Relaxed structures: Mg3Sb2P4

One point defect at a time was put into Mg3Sb2P4: Mg vacancy; Sb vacancy (site 1 of 2); Sb vacancy (site 2 of 2). The perfect cell has 36 atoms. Its lattice was held, and the atoms relaxed.

A neutral Mg vacancy in Mg3Sb2P4 (P-43m), 36-atom cell, relaxed in r2SCAN (VASP):
{"group": "I-42m", "cell": {"a": 12.254, "c": 12.254}, "sites": [["Mg", "2b", 0, 0, 0.5], ["Mg", "4c", 0, 0.5, 0], ["Mg", "16j", 0.0018, 0.2486, 0.7431], ["P", "8i", 0.1219, 0.1219, 0.628], ["P", "8i", 0.1446, 0.1446, 0.1401], ["P", "16j", 0.1194, 0.3765, 0.8725], ["Sb", "4d", 0, 0.5, 0.25], ["Sb", "4e", 0, 0, 0.1748], ["Sb", "8i", 0.2416, 0.2416, 0.5031]]}

A neutral Mg vacancy in Mg3Sb2P4 (P-43m), 36-atom cell, relaxed in PBEsol (VASP):
{"group": "I-42m", "cell": {"a": 12.214, "c": 12.214}, "sites": [["Mg", "2b", 0, 0, 0.5], ["Mg", "4c", 0, 0.5, 0], ["Mg", "16j", 0.0004, 0.2505, 0.2583], ["P", "8i", 0.1204, 0.1204, 0.6306], ["P", "8i", 0.1441, 0.1441, 0.1429], ["P", "16j", 0.1194, 0.3738, 0.8749], ["Sb", "4d", 0, 0.5, 0.25], ["Sb", "4e", 0, 0, 0.1894], ["Sb", "8i", 0.2426, 0.2426, 0.5029]]}

A neutral Sb vacancy (site 1 of 2) in Mg3Sb2P4 (P-43m), 36-atom cell, relaxed in r2SCAN (VASP):
{"group": "I-43m", "cell": {"a": 12.254}, "sites": [["Mg", "12d", 0, 0.25, 0.5], ["Mg", "12e", 0, 0, 0.241], ["P", "8c", 0.1244, 0.1244, 0.8756], ["P", "24g", 0.1224, 0.3774, 0.6226], ["Sb", "6b", 0, 0, 0.5], ["Sb", "8c", 0.2425, 0.2425, 0.7575]]}

A neutral Sb vacancy (site 1 of 2) in Mg3Sb2P4 (P-43m), 36-atom cell, relaxed in PBEsol (VASP):
{"group": "I-43m", "cell": {"a": 12.214}, "sites": [["Mg", "12d", 0, 0.25, 0.5], ["Mg", "12e", 0, 0, 0.2409], ["P", "8c", 0.1246, 0.1246, 0.8754], ["P", "24g", 0.1235, 0.1235, 0.3764], ["Sb", "6b", 0, 0, 0.5], ["Sb", "8c", 0.2434, 0.2434, 0.7566]]}

A neutral Sb vacancy (site 2 of 2) in Mg3Sb2P4 (P-43m), 36-atom cell, relaxed in r2SCAN (VASP):
{"group": "I-43m", "cell": {"a": 12.254}, "sites": [["Mg", "24g", 0.0007, 0.2529, 0.2529], ["P", "8c", 0.1371, 0.1371, 0.1371], ["P", "24g", 0.1238, 0.1238, 0.6262], ["Sb", "6b", 0, 0, 0.5], ["Sb", "8c", 0.2484, 0.2484, 0.7516]]}

A neutral Sb vacancy (site 2 of 2) in Mg3Sb2P4 (P-43m), 36-atom cell, relaxed in PBEsol (VASP):
{"group": "I-43m", "cell": {"a": 12.214}, "sites": [["Mg", "24g", 0.0009, 0.2532, 0.2532], ["P", "8c", 0.136, 0.136, 0.136], ["P", "24g", 0.1232, 0.1232, 0.626], ["Sb", "6b", 0, 0, 0.5], ["Sb", "8c", 0.2485, 0.2485, 0.7515]]}
